Relaxed surfaces of TaIn3Rh4 (Pmmn)

Miller indices refer to the conventional cell with roughly a = 4.3 Å, b = 7.0 Å, c = 8.5 Å. A slab's termination, or an adsorbate's site, needn't be the most stable one. Unless it was free, the lattice is the bulk crystal's, which may come from another functional.

A (001) slab (6 In, 8 Rh and 2 Ta atoms), relaxed in RPBE:
16
Lattice="4.3904 0 0 0 7.1231 0 0 0 21.4951" pbc="T T F"
In 1.098 5.342 7.066
In 1.098 1.781 7.322
Rh 3.293 3.774 7.678
Rh 3.293 6.91 7.678
In 3.293 1.781 9.561
Rh 1.098 3.676 9.73
Ta 3.293 5.342 9.676
Rh 1.098 7.009 9.73
Rh 3.293 0.114 11.765
Ta 1.098 1.781 11.82
Rh 3.293 3.447 11.765
In 1.098 5.342 11.934
Rh 1.098 0.213 13.817
Rh 1.098 3.349 13.817
In 3.293 5.342 14.173
In 3.293 1.781 14.429

A (001) slab with H added as an adsorbate (1 H, 12 In, 16 Rh and 4 Ta atoms), relaxed in RPBE with the first 16 atoms held:
33
Lattice="4.3904 7.1231 0 -4.3904 7.1231 0 0 0 21.4951" pbc="T T F"
In -3.293 5.342 5.816
In 1.098 5.342 5.816
In 1.098 1.781 6.072
In 1.098 8.904 6.072
Rh -1.098 3.774 6.428
Rh -1.098 6.91 6.428
Rh 3.293 6.91 6.428
Rh -1.098 10.898 6.428
In -1.098 1.781 8.311
In -1.098 8.904 8.311
Ta -1.098 5.342 8.426
Ta 3.293 5.342 8.426
Rh 1.098 3.676 8.48
Rh -3.293 7.009 8.48
Rh 1.098 7.009 8.48
Rh 1.098 10.799 8.48
Ta 1.098 1.781 10.536
Rh -1.095 3.453 10.514
Rh -1.099 7.232 10.514
Rh 3.296 7.232 10.514
Rh -1.099 10.575 10.514
Ta 1.099 8.904 10.563
In 1.098 5.29 10.689
In -3.292 5.395 10.689
Rh 1.098 7.253 12.533
Rh 1.098 10.555 12.533
Rh 1.096 3.232 12.649
Rh -3.294 7.452 12.649
In -1.098 5.343 12.947
In 3.293 5.341 12.947
In -0.982 8.904 13.08
In 3.179 8.904 13.081
H -3.283 8.904 13.783

A (001) slab with H added as an adsorbate (1 H, 12 In, 16 Rh and 4 Ta atoms), relaxed in RPBE with the first 16 atoms held:
33
Lattice="4.3904 7.1231 0 -4.3904 7.1231 0 0 0 21.4951" pbc="T T F"
In -3.293 5.342 5.816
In 1.098 5.342 5.816
In 1.098 1.781 6.072
In 1.098 8.904 6.072
Rh -1.098 3.774 6.428
Rh -1.098 6.91 6.428
Rh 3.293 6.91 6.428
Rh -1.098 10.898 6.428
In -1.098 1.781 8.311
In -1.098 8.904 8.311
Ta -1.098 5.342 8.426
Ta 3.293 5.342 8.426
Rh 1.098 3.676 8.48
Rh -3.293 7.009 8.48
Rh 1.098 7.009 8.48
Rh 1.098 10.799 8.48
Rh -1.103 3.445 10.527
Rh -1.14 7.246 10.512
Rh 3.336 7.245 10.512
Rh -1.092 10.569 10.527
Ta 1.097 1.823 10.556
Ta 1.098 8.894 10.564
In 1.097 5.353 10.675
In 1.098 12.456 10.673
Rh 1.098 7.317 12.54
Rh 1.097 3.373 12.558
Rh 1.097 10.474 12.57
Rh -3.293 7.231 12.677
In -1.105 5.362 12.95
In 3.299 5.362 12.95
In -1.104 8.856 13.088
In 3.298 8.856 13.088
H -3.296 7.491 14.272

A (001) slab with S added as an adsorbate (12 In, 16 Rh, 1 S and 4 Ta atoms), relaxed in RPBE with the first 16 atoms held:
33
Lattice="4.3904 7.1231 0 -4.3904 7.1231 0 0 0 21.4951" pbc="T T F"
In -3.293 5.342 5.816
In 1.098 5.342 5.816
In 1.098 1.781 6.072
In 1.098 8.904 6.072
Rh -1.098 3.774 6.428
Rh -1.098 6.91 6.428
Rh 3.293 6.91 6.428
Rh -1.098 10.898 6.428
In -1.098 1.781 8.311
In -1.098 8.904 8.311
Ta -1.098 5.342 8.426
Ta 3.293 5.342 8.426
Rh 1.098 3.676 8.48
Rh -3.293 7.009 8.48
Rh 1.098 7.009 8.48
Rh 1.098 10.799 8.48
Ta 1.084 1.781 10.548
Rh -1.094 3.46 10.501
Rh 3.297 7.225 10.501
Rh -1.106 7.276 10.541
Rh -1.106 10.532 10.541
Ta 1.103 8.904 10.568
In 1.095 5.262 10.675
In -3.295 5.423 10.675
Rh 1.11 7.181 12.497
Rh 1.11 10.627 12.497
Rh 0.955 3.248 12.669
Rh -3.436 7.437 12.669
In -1.112 5.375 12.96
In -1.112 12.433 12.96
In 3.089 8.904 13.098
In -0.87 8.904 13.162
S -2.928 8.904 14.567

A (001) slab with S added as an adsorbate (12 In, 16 Rh, 1 S and 4 Ta atoms), relaxed in RPBE with the first 16 atoms held:
33
Lattice="4.3904 7.1231 0 -4.3904 7.1231 0 0 0 21.4951" pbc="T T F"
In -3.293 5.342 5.816
In 1.098 5.342 5.816
In 1.098 1.781 6.072
In 1.098 8.904 6.072
Rh -1.098 3.774 6.428
Rh -1.098 6.91 6.428
Rh 3.293 6.91 6.428
Rh -1.098 10.898 6.428
In -1.098 1.781 8.311
In -1.098 8.904 8.311
Ta -1.098 5.342 8.426
Ta 3.293 5.342 8.426
Rh 1.098 3.676 8.48
Rh -3.293 7.009 8.48
Rh 1.098 7.009 8.48
Rh 1.098 10.799 8.48
Ta 1.098 1.781 10.524
Rh -1.08 3.446 10.515
Rh -1.116 7.238 10.515
Rh 3.311 7.238 10.515
Rh -1.115 10.569 10.515
Ta 1.098 8.903 10.569
In 1.098 5.298 10.692
In -3.293 5.386 10.693
Rh 1.098 7.266 12.527
Rh 1.098 10.541 12.527
Rh 1.098 3.275 12.65
Rh -3.293 7.411 12.649
In -1.097 5.341 12.951
In 3.292 5.341 12.951
In -0.967 8.903 13.171
In 3.162 8.903 13.171
S 1.098 1.78 14.606
